Relaxed structures: I23 Bi12SiO20(100) on C2/c BiVO4(010)

1 cell of Bi12SiO20(100) on 4 of BiVO4(010), with [010] along [001]; the film is strained by +1.6% and +1.5% in the plane and −0.5% along its normal. The learned potential PET-MAD placed the film on the substrate, for up to three pairs of terminations. DFT then relaxed up to 6 Å on each side of the interface, with the rest of the substrate held and the rest of the film rigid, and the same atoms of each slab alone.

The interface (80 Bi, 208 O, 4 Si and 32 V atoms), relaxed in r2SCAN+rVV10:
324
Lattice="10.2208 0 0 0.0033 10.2354 0 0 0 56" pbc="T T F"
O 2.406 1.825 6.576
O 7.517 1.825 6.576
O 0.123 3.327 6.605
O 5.234 3.327 6.605
O 2.408 6.943 6.576
O 7.518 6.943 6.576
O 0.125 8.445 6.605
O 5.235 8.445 6.605
V 1.275 2.559 7.531
V 6.385 2.559 7.531
V 1.276 7.677 7.531
V 6.387 7.677 7.531
Bi 3.843 5.098 7.563
Bi 8.953 5.098 7.563
Bi 3.845 10.215 7.563
Bi 8.955 10.215 7.563
O 0.452 1.229 8.417
O 5.562 1.229 8.417
O 2.111 3.873 8.429
O 7.221 3.873 8.429
O 0.453 6.346 8.417
O 5.564 6.346 8.417
O 2.112 8.99 8.429
O 7.223 8.99 8.429
O 3.075 1.259 9.374
O 8.185 1.259 9.374
O 4.592 3.86 9.375
O 9.703 3.86 9.375
O 3.077 6.377 9.374
O 8.187 6.377 9.374
O 4.594 8.977 9.375
O 9.704 8.977 9.375
Bi 1.28 0.001 10.277
Bi 6.391 0.001 10.277
V 3.83 2.558 10.273
V 8.941 2.558 10.273
Bi 1.282 5.119 10.277
Bi 6.392 5.119 10.277
V 3.832 7.675 10.273
V 8.942 7.675 10.273
O 5.068 1.871 11.214
O 10.179 1.871 11.214
O 2.597 3.245 11.219
O 7.707 3.245 11.219
O 5.07 6.989 11.214
O 10.18 6.989 11.214
O 2.599 8.363 11.219
O 7.709 8.363 11.219
O 2.556 0.724 12.305
O 7.666 0.724 12.305
O 0.001 4.394 12.305
O 5.112 4.394 12.305
O 2.557 5.841 12.305
O 7.668 5.841 12.305
O 0.003 9.512 12.305
O 5.113 9.512 12.305
V 3.833 0 13.222
V 8.943 0 13.222
Bi 1.278 2.559 13.226
Bi 6.389 2.559 13.226
V 3.834 5.118 13.222
V 8.945 5.118 13.222
Bi 1.28 7.677 13.226
Bi 6.391 7.677 13.226
O 4.546 1.271 14.143
O 9.656 1.271 14.143
O 3.121 3.847 14.143
O 8.232 3.847 14.143
O 4.548 6.388 14.143
O 9.658 6.388 14.143
O 3.123 8.965 14.143
O 8.233 8.965 14.143
O 1.991 1.271 15.211
O 7.101 1.271 15.211
O 0.566 3.847 15.211
O 5.676 3.847 15.211
O 1.992 6.388 15.211
O 7.103 6.388 15.211
O 0.568 8.965 15.211
O 5.678 8.965 15.211
V 1.278 0 16.133
V 6.388 0 16.133
Bi 3.834 2.559 16.128
Bi 8.944 2.559 16.128
V 1.279 5.118 16.133
V 6.39 5.118 16.133
Bi 3.835 7.677 16.128
Bi 8.946 7.677 16.128
O 0.001 0.724 17.049
O 5.111 0.724 17.049
O 2.556 4.394 17.049
O 7.667 4.394 17.049
O 0.002 5.841 17.049
O 5.113 5.841 17.049
O 2.558 9.512 17.049
O 7.668 9.512 17.049
O 2.555 1.835 18.088
O 7.666 1.835 18.088
O 0.001 3.282 18.088
O 5.112 3.282 18.088
O 2.557 6.953 18.088
O 7.668 6.953 18.088
O 0.003 8.4 18.088
O 5.113 8.4 18.088
Bi 3.833 0 19.009
Bi 8.943 0 19.009
V 1.278 2.559 19.004
V 6.389 2.559 19.004
Bi 3.834 5.118 19.009
Bi 8.945 5.118 19.009
V 1.28 7.676 19.004
V 6.391 7.676 19.004
O 0.565 1.288 19.925
O 5.676 1.288 19.925
O 1.992 3.83 19.925
O 7.102 3.83 19.925
O 0.567 6.406 19.925
O 5.677 6.406 19.925
O 1.993 8.947 19.925
O 7.104 8.947 19.925
O 3.12 1.288 20.993
O 8.231 1.288 20.993
O 4.547 3.829 20.993
O 9.657 3.829 20.993
O 3.122 6.406 20.993
O 8.232 6.406 20.993
O 4.548 8.947 20.993
O 9.659 8.947 20.993
Bi 1.278 0 21.91
Bi 6.388 0 21.91
V 3.834 2.559 21.915
V 8.944 2.559 21.915
Bi 1.279 5.118 21.91
Bi 6.39 5.118 21.91
V 3.835 7.677 21.915
V 8.946 7.677 21.915
O 0 1.835 22.831
O 5.111 1.835 22.831
O 2.557 3.282 22.831
O 7.667 3.282 22.831
O 0.002 6.953 22.831
O 5.112 6.953 22.831
O 2.558 8.4 22.831
O 7.669 8.4 22.831
O 5.07 4.419 23.848
O 2.564 0.677 23.898
O 7.661 0.733 23.862
O 0.02 4.313 23.871
O 7.721 5.805 23.888
O 2.49 5.893 23.895
O 0.018 9.514 23.855
O 5.058 9.546 23.912
Bi 1.212 7.63 24.723
V 3.808 0.003 24.835
V 8.968 0.046 24.769
Bi 1.191 2.598 24.82
Bi 6.365 2.607 24.757
V 8.971 5.072 24.821
V 3.82 5.164 24.778
Bi 6.554 7.708 24.847
O 9.691 1.304 25.685
O 8.22 3.807 25.738
O 3.097 3.983 25.718
O 9.718 6.318 25.677
O 4.519 6.483 25.694
O 8.295 9.056 25.726
O 4.466 1.317 25.753
O 3.016 9.01 25.825
O 0.551 3.876 26.636
O 5.656 3.986 26.566
O 5.688 8.967 26.625
O 7.128 6.534 26.699
O 7.055 1.417 26.814
O 1.977 6.566 26.905
O 2.15 1.33 27.473
V 6.36 5.231 27.487
Bi 3.836 7.736 27.456
V 1.324 5.056 27.579
V 6.393 10.2 27.617
O 0.22 9.462 27.677
Bi 4 2.344 27.84
Bi 8.592 2.576 27.825
O 7.591 4.475 28.418
V 1.434 0.064 28.483
O 5.053 0.447 28.501
O 2.566 4.296 28.466
O 5.139 5.855 28.542
Bi 8.965 7.842 28.486
O 7.554 9.503 28.619
O 0.171 5.522 28.759
O 2.614 9.186 29.036
O 7.376 2.078 29.529
O 0.789 0.873 29.848
O 7.66 7.085 30.162
O 3.652 2.067 30.266
O 0.063 8.101 30.313
Bi 1.772 6.747 30.459
Bi 1.757 3.109 30.558
Bi 5.122 4.867 30.751
Bi 8.725 4.981 30.828
O 5.776 9.923 31.118
O 3.124 4.742 31.35
O 8.417 9.954 31.318
Bi 3.802 0.204 31.508
Bi 7.324 1.543 31.484
O 0.451 5.418 31.504
O 5.01 6.81 31.603
O 9.171 2.919 31.736
Bi 6.906 8.182 31.801
Bi 0.178 9.69 31.865
O 2.062 7.606 32.364
O 1.783 2.309 32.502
O 5.981 4.034 32.703
O 8.034 5.723 32.805
O 4.435 1.204 33.297
Bi 3.756 6.763 33.49
O 9.567 8.45 33.488
Bi 10.199 2.945 33.642
Si 6.987 4.826 33.739
O 9.557 0.988 33.821
O 4.516 8.645 33.798
Bi 3.654 3.053 33.866
Bi 0.143 6.574 33.895
O 7.878 3.79 34.642
O 6.114 5.824 34.69
O 2.09 2.155 35.08
O 1.813 7.427 35.051
Bi 6.82 1.536 35.448
Bi 7.225 8.04 35.449
Bi 3.709 9.748 35.513
Bi 0.119 10.066 35.508
O 5.015 2.774 35.677
O 9.033 6.804 35.678
O 0.546 4.64 36.154
O 3.281 4.934 36.161
O 8.395 9.748 36.217
O 5.655 10.065 36.221
O 10.12 1.686 36.723
O 3.928 7.898 36.73
Bi 5.22 4.646 36.86
Bi 8.83 4.931 36.861
Bi 1.737 2.929 36.955
Bi 2.095 6.656 36.958
O 7.159 2.213 37.382
O 6.892 7.36 37.385
O 2.814 0.671 37.735
O 1.018 8.902 37.739
Bi 8.905 1.473 38.563
O 4.457 3.429 38.58
O 9.599 6.148 38.579
Bi 5.157 8.105 38.566
Si 1.917 9.907 38.692
Bi 5.181 1.489 38.846
O 9.594 3.428 38.828
O 4.459 6.152 38.825
Bi 8.875 8.087 38.842
O 0.918 0.584 39.646
O 2.909 9.001 39.655
O 6.864 2.252 40.044
O 7.185 7.332 40.04
Bi 2.113 2.922 40.459
Bi 8.818 4.63 40.523
Bi 5.228 4.949 40.517
Bi 1.711 6.654 40.457
O 3.921 1.687 40.688
O 10.127 7.891 40.687
O 3.283 4.631 41.227
O 0.543 4.947 41.231
O 5.658 9.758 41.164
O 8.393 10.052 41.171
O 9.036 2.78 41.739
O 5.011 6.804 41.733
Bi 0.111 9.763 41.869
Bi 3.722 10.049 41.87
Bi 7.204 1.539 41.968
Bi 6.849 8.046 41.965
O 1.78 2.243 42.394
O 2.05 7.33 42.392
O 6.126 3.785 42.749
O 7.926 5.789 42.745
O 4.487 1.03 43.589
Bi 0.045 2.987 43.576
Bi 3.796 6.59 43.573
O 9.569 8.547 43.59
Si 7.026 4.79 43.701
O 9.567 1.034 43.835
O 4.486 8.546 43.837
Bi 3.763 2.969 43.851
Bi 0.072 6.606 43.856
O 6.094 5.795 44.648
O 7.952 3.79 44.658
O 2.101 2.225 45.086
O 1.729 7.354 45.089
Bi 6.896 1.779 45.48
O 5.169 2.96 45.52
O 8.876 6.616 45.517
Bi 7.153 7.804 45.481
Bi 3.635 9.763 45.49
Bi 0.197 10.05 45.488
O 0.596 4.71 46.185
O 3.231 4.867 46.187
O 5.427 0.236 46.413
O 8.626 9.341 46.416
O 10.057 1.607 46.719
O 3.993 7.971 46.721
Bi 1.823 3.022 47.039
Bi 2.006 6.556 47.039
Bi 5.118 4.678 47.104
Bi 8.93 4.898 47.101
O 2.944 0.558 47.644
O 7.035 2.157 47.551
O 7.021 7.42 47.554
O 0.889 9.017 47.637
O 4.213 3.071 48.167
O 9.843 6.503 48.163
Bi 5.109 1.24 48.341
Bi 8.947 8.335 48.341
O 9.917 3.559 48.648
O 4.131 6.013 48.65
Si 1.917 9.902 48.604
Bi 9.32 1.621 48.715
Bi 4.732 7.95 48.716
O 0.974 0.711 49.417
O 2.856 8.857 49.418

The strained slab of I23 Bi12SiO20(100) alone (48 Bi, 80 O and 4 Si atoms), relaxed in r2SCAN+rVV10:
132
Lattice="10.2208 0 0 0.0033 10.2354 0 0 0 33.6" pbc="T T F"
O 7.049 3.184 7.159
O 7.002 6.426 7.176
Bi 2.2 3.016 7.622
Bi 8.695 4.759 7.643
Bi 5.355 4.854 7.636
Bi 1.637 6.578 7.624
O 4.039 1.959 7.983
O 10.015 7.626 7.985
O 5.688 9.708 8.081
O 8.342 10.107 8.101
O 3.202 4.724 8.283
O 0.634 4.863 8.272
Bi 7.204 1.681 8.638
Bi 6.83 7.932 8.654
O 9.076 2.828 8.774
O 4.962 6.767 8.773
Bi 3.857 0.004 8.858
Bi 10.181 9.587 8.857
O 1.742 2.251 9.483
O 2.087 7.338 9.488
O 5.945 4.06 9.629
O 8.119 5.533 9.642
O 4.479 1.009 10.646
Bi 10.2 2.958 10.603
Bi 3.849 6.627 10.606
O 9.576 8.576 10.647
Si 7.028 4.794 10.653
O 9.566 1.004 10.85
Bi 3.699 2.955 10.888
Bi 0.137 6.631 10.889
O 4.491 8.58 10.853
O 7.835 3.728 11.586
O 6.214 5.854 11.586
O 2.082 2.188 12.094
O 1.753 7.399 12.098
Bi 6.824 1.538 12.481
Bi 7.229 8.042 12.482
Bi 3.712 9.75 12.546
Bi 0.123 10.068 12.541
O 5.019 2.775 12.711
O 9.037 6.806 12.712
O 0.549 4.642 13.188
O 3.285 4.936 13.195
O 8.399 9.75 13.25
O 5.658 10.066 13.254
O 10.123 1.688 13.757
O 3.931 7.899 13.763
Bi 5.224 4.647 13.893
Bi 8.834 4.933 13.894
Bi 1.741 2.93 13.989
Bi 2.099 6.658 13.992
O 7.162 2.214 14.416
O 6.896 7.362 14.418
O 2.817 0.673 14.768
O 1.021 8.904 14.773
Bi 8.908 1.474 15.596
O 4.461 3.431 15.614
O 9.603 6.15 15.613
Bi 5.161 8.107 15.599
Si 1.921 9.909 15.725
Bi 5.184 1.49 15.88
O 9.598 3.429 15.861
O 4.462 6.153 15.859
Bi 8.879 8.088 15.875
O 0.922 0.585 16.68
O 2.912 9.003 16.688
O 6.868 2.253 17.077
O 7.189 7.333 17.073
Bi 2.116 2.924 17.492
Bi 1.715 6.656 17.491
Bi 8.821 4.632 17.556
Bi 5.231 4.95 17.551
O 3.925 1.688 17.721
O 10.131 7.893 17.72
O 5.661 9.76 18.198
O 8.397 10.054 18.204
O 3.287 4.633 18.26
O 0.546 4.949 18.264
O 9.04 2.781 18.773
O 5.015 6.806 18.766
Bi 0.115 9.765 18.903
Bi 3.725 10.05 18.904
Bi 7.207 1.54 19.001
Bi 6.853 8.048 18.998
O 1.783 2.244 19.428
O 2.054 7.332 19.425
O 6.13 3.787 19.783
O 7.929 5.791 19.778
O 4.491 1.032 20.622
Bi 0.049 2.989 20.609
Bi 3.8 6.592 20.606
O 9.573 8.549 20.623
Si 7.029 4.791 20.735
O 9.571 1.036 20.869
Bi 3.767 2.971 20.885
Bi 0.076 6.608 20.889
O 4.489 8.547 20.871
O 7.955 3.792 21.691
O 6.098 5.796 21.681
O 2.104 2.227 22.12
O 1.733 7.356 22.122
Bi 6.9 1.78 22.513
Bi 7.157 7.806 22.514
Bi 3.639 9.765 22.524
Bi 0.201 10.052 22.521
O 5.173 2.962 22.553
O 8.88 6.618 22.551
O 0.6 4.711 23.219
O 3.234 4.868 23.221
O 5.43 0.237 23.446
O 8.63 9.343 23.449
O 10.061 1.609 23.752
O 3.996 7.973 23.754
Bi 1.826 3.024 24.072
Bi 5.122 4.68 24.138
Bi 8.933 4.9 24.135
Bi 2.01 6.558 24.073
O 7.039 2.159 24.585
O 7.025 7.422 24.588
O 2.947 0.56 24.678
O 0.892 9.019 24.671
O 4.217 3.073 25.201
O 9.847 6.505 25.196
Bi 5.113 1.242 25.374
Bi 8.951 8.337 25.374
Si 1.921 9.904 25.637
Bi 9.324 1.623 25.749
O 9.92 3.561 25.682
O 4.135 6.015 25.683
Bi 4.736 7.952 25.75
O 0.978 0.713 26.45
O 2.86 8.859 26.451

The interface (80 Bi, 208 O, 4 Si and 32 V atoms), relaxed in r2SCAN+rVV10:
324
Lattice="10.2208 0 0 0.0033 10.2354 0 0 0 57.6" pbc="T T F"
O 2.017 1.145 7.272
O 7.127 1.145 7.272
O 0.517 3.979 7.277
O 5.628 3.979 7.277
O 2.018 6.263 7.272
O 7.129 6.263 7.272
O 0.519 9.097 7.277
O 5.629 9.097 7.277
V 1.276 0.001 8.214
V 6.386 0.001 8.214
Bi 3.841 2.563 8.248
Bi 8.951 2.563 8.248
V 1.277 5.119 8.214
V 6.388 5.119 8.214
Bi 3.843 7.68 8.248
Bi 8.953 7.68 8.248
O 5.075 0.831 9.12
O 10.186 0.831 9.12
O 2.606 4.291 9.101
O 7.717 4.291 9.101
O 5.077 5.949 9.12
O 10.188 5.949 9.12
O 2.608 9.409 9.101
O 7.718 9.409 9.101
O 2.585 1.801 10.06
O 7.695 1.801 10.06
O 5.09 3.321 10.053
O 10.201 3.321 10.053
O 2.587 6.919 10.06
O 7.697 6.919 10.06
O 5.092 8.439 10.053
O 10.202 8.439 10.053
Bi 3.835 -0.001 10.957
Bi 8.945 -0.001 10.957
V 1.279 2.558 10.955
V 6.389 2.558 10.955
Bi 3.837 5.117 10.957
Bi 8.947 5.117 10.957
V 1.281 7.675 10.955
V 6.391 7.675 10.955
O 0.594 1.327 11.901
O 5.704 1.327 11.901
O 1.96 3.794 11.895
O 7.07 3.794 11.895
O 0.595 6.445 11.901
O 5.705 6.445 11.901
O 1.961 8.912 11.895
O 7.072 8.912 11.895
O 3.12 1.288 13.003
O 8.231 1.288 13.003
O 4.547 3.829 13.003
O 9.657 3.829 13.003
O 3.122 6.406 13.003
O 8.232 6.406 13.003
O 4.548 8.947 13.003
O 9.659 8.947 13.003
Bi 1.278 0 13.92
Bi 6.388 0 13.92
V 3.834 2.559 13.925
V 8.944 2.559 13.925
Bi 1.279 5.118 13.92
Bi 6.39 5.118 13.92
V 3.835 7.677 13.925
V 8.946 7.677 13.925
O 0 1.835 14.841
O 5.111 1.835 14.841
O 2.557 3.282 14.841
O 7.667 3.282 14.841
O 0.002 6.953 14.841
O 5.112 6.953 14.841
O 2.558 8.4 14.841
O 7.669 8.4 14.841
O 2.556 0.724 15.88
O 7.666 0.724 15.88
O 0.001 4.394 15.88
O 5.112 4.394 15.88
O 2.557 5.841 15.88
O 7.668 5.841 15.88
O 0.003 9.512 15.88
O 5.113 9.512 15.88
V 3.833 0 16.796
V 8.943 0 16.796
Bi 1.278 2.559 16.801
Bi 6.389 2.559 16.801
V 3.834 5.118 16.796
V 8.945 5.118 16.796
Bi 1.28 7.677 16.801
Bi 6.391 7.677 16.801
O 4.546 1.271 17.717
O 9.656 1.271 17.717
O 3.121 3.847 17.717
O 8.232 3.847 17.717
O 4.548 6.388 17.717
O 9.658 6.388 17.717
O 3.123 8.965 17.717
O 8.233 8.965 17.717
O 1.991 1.271 18.785
O 7.101 1.271 18.785
O 0.566 3.847 18.785
O 5.676 3.847 18.785
O 1.992 6.388 18.785
O 7.103 6.388 18.785
O 0.568 8.965 18.785
O 5.678 8.965 18.785
V 1.278 0 19.707
V 6.388 0 19.707
Bi 3.834 2.559 19.702
Bi 8.944 2.559 19.702
V 1.279 5.118 19.707
V 6.39 5.118 19.707
Bi 3.835 7.677 19.702
Bi 8.946 7.677 19.702
O 0.001 0.724 20.623
O 5.111 0.724 20.623
O 2.556 4.394 20.623
O 7.667 4.394 20.623
O 0.002 5.841 20.623
O 5.113 5.841 20.623
O 2.558 9.512 20.623
O 7.668 9.512 20.623
O 2.555 1.835 21.662
O 7.666 1.835 21.662
O 0.001 3.282 21.662
O 5.112 3.282 21.662
O 2.557 6.953 21.662
O 7.668 6.953 21.662
O 0.003 8.4 21.662
O 5.113 8.4 21.662
Bi 3.833 0 22.583
Bi 8.943 0 22.583
V 1.278 2.559 22.578
V 6.389 2.559 22.578
Bi 3.834 5.118 22.583
Bi 8.945 5.118 22.583
V 1.28 7.676 22.578
V 6.391 7.676 22.578
O 0.565 1.288 23.5
O 5.676 1.288 23.5
O 1.992 3.83 23.5
O 7.102 3.83 23.5
O 0.567 6.406 23.5
O 5.677 6.406 23.5
O 1.993 8.947 23.5
O 7.104 8.947 23.5
O 9.629 3.759 24.536
O 3.099 6.407 24.524
O 9.646 8.898 24.541
O 3.118 1.298 24.575
O 8.218 1.266 24.607
O 4.529 3.813 24.624
O 8.239 6.381 24.618
O 4.549 8.904 24.575
Bi 1.331 0.021 25.434
Bi 1.299 5.111 25.441
V 3.857 2.543 25.526
V 8.935 2.56 25.518
V 3.858 7.642 25.464
V 8.949 7.688 25.508
Bi 6.468 0.086 25.576
Bi 6.474 5.168 25.583
O 0.106 1.855 26.401
O 5.125 1.851 26.428
O 7.732 3.334 26.398
O 5.089 6.937 26.405
O 0.094 6.966 26.404
O 7.718 8.437 26.39
O 2.61 8.48 26.402
O 2.609 3.34 26.489
O 2.515 5.937 27.21
O 2.559 0.796 27.334
O 7.816 0.814 27.305
O 7.779 5.88 27.368
O 0.075 9.455 27.43
O 0.092 4.333 27.466
O 5.202 4.402 27.776
O 5.222 9.561 27.811
Bi 1.256 2.499 28.139
Bi 1.341 7.741 28.072
V 8.973 0.045 28.299
V 3.711 5.243 28.296
V 9.044 5.219 28.312
V 3.802 0.199 28.453
Bi 6.349 7.908 28.663
Bi 6.208 2.755 28.788
O 9.77 6.486 29.195
O 4.151 6.582 29.219
O 8.128 9.153 29.234
O 9.734 1.191 29.286
O 4.377 1.581 29.262
O 2.878 4.267 29.343
O 8.34 4.216 29.472
O 2.974 9.489 29.505
O 5.884 3.57 30.74
O 5.873 8.041 30.74
Bi 1.186 3.979 31.413
Bi 0.379 7.667 31.468
Bi 7.692 5.554 31.559
Bi 4.232 5.955 31.636
O 7.187 0.811 32.038
O 2.96 2.963 32.019
O 2.144 5.79 31.951
O 9.707 5.855 32.13
O 8.798 8.597 32.111
O 4.637 0.579 32.17
Bi 5.882 9.036 32.545
Bi 5.925 2.531 32.559
O 7.898 3.784 32.654
O 3.944 7.787 32.684
Bi 9.072 0.416 32.779
Bi 2.712 0.964 32.782
O 0.636 3.311 33.33
O 0.965 8.304 33.373
O 6.884 6.541 33.483
O 4.824 4.919 33.639
Bi 9.122 3.968 34.486
Bi 2.717 7.641 34.497
O 3.3 1.989 34.571
Si 5.899 5.769 34.575
O 8.473 9.639 34.581
O 8.487 2.005 34.685
Bi 9.211 7.665 34.749
O 3.325 9.6 34.72
Bi 2.583 3.963 34.752
O 6.787 4.779 35.525
O 5.066 6.823 35.509
O 0.92 3.226 35.962
O 0.633 8.388 35.968
Bi 2.574 0.528 36.435
Bi 9.205 0.847 36.429
Bi 5.689 2.552 36.369
Bi 6.093 9.056 36.371
O 3.883 3.79 36.599
O 7.901 7.821 36.6
O 7.261 0.529 37.138
O 4.52 0.845 37.143
O 9.635 5.656 37.076
O 2.15 5.95 37.083
O 8.988 2.702 37.645
O 2.796 8.914 37.651
Bi 4.088 5.662 37.781
Bi 7.699 5.947 37.782
Bi 0.605 3.945 37.877
Bi 0.964 7.672 37.88
O 6.027 3.228 38.304
O 5.76 8.376 38.306
O 1.682 1.688 38.657
O 10.107 9.918 38.661
Bi 7.773 2.488 39.484
O 3.326 4.445 39.502
O 8.468 7.164 39.501
Bi 4.025 9.121 39.488
Si 0.782 0.688 39.613
O 8.463 4.444 39.749
O 3.327 7.167 39.747
Bi 4.049 2.505 39.768
Bi 7.743 9.103 39.763
O 10.008 1.6 40.568
O 1.777 10.017 40.576
O 5.732 3.268 40.965
O 6.054 8.348 40.962
Bi 0.981 3.938 41.38
Bi 7.686 5.646 41.444
Bi 4.096 5.965 41.439
Bi 0.58 7.67 41.379
O 2.789 2.703 41.61
O 8.995 8.907 41.609
O 4.523 0.538 42.086
O 7.258 0.833 42.093
O 2.152 5.647 42.148
O 9.632 5.963 42.152
O 7.905 3.796 42.661
O 3.88 7.82 42.654
Bi 9.197 0.544 42.791
Bi 2.587 0.829 42.792
Bi 6.072 2.554 42.89
Bi 5.718 9.062 42.887
O 0.648 3.258 43.316
O 0.918 8.346 43.314
O 4.995 4.801 43.671
O 6.794 6.805 43.666
O 3.356 2.046 44.511
Bi 9.134 4.003 44.497
Bi 2.664 7.606 44.494
O 8.438 9.563 44.512
Si 5.894 5.805 44.623
O 8.436 2.05 44.757
Bi 2.632 3.985 44.773
Bi 9.161 7.622 44.778
O 3.354 9.561 44.759
O 6.82 4.806 45.579
O 4.963 6.811 45.57
O 0.969 3.241 46.008
O 0.598 8.37 46.01
Bi 2.5 0.543 46.412
Bi 9.283 0.83 46.41
Bi 5.765 2.795 46.401
O 4.038 3.976 46.441
O 7.745 7.632 46.439
Bi 6.021 8.82 46.403
O 9.686 5.726 47.107
O 2.099 5.883 47.109
O 7.491 0.122 47.337
O 4.295 1.252 47.334
O 8.926 2.623 47.641
O 2.861 8.987 47.643
Bi 0.691 4.038 47.96
Bi 3.987 5.694 48.026
Bi 7.798 5.914 48.023
Bi 0.875 7.572 47.961
O 5.904 3.173 48.473
O 5.889 8.436 48.476
O 1.812 1.574 48.566
O 9.978 10.033 48.559
O 3.082 4.087 49.089
O 8.712 7.519 49.084
Bi 3.978 2.256 49.262
Bi 7.816 9.351 49.262
Si 0.783 0.682 49.525
Bi 8.188 2.637 49.637
O 8.785 4.575 49.57
O 3 7.029 49.572
Bi 3.6 8.966 49.638
O 10.064 1.727 50.338
O 1.724 9.873 50.34
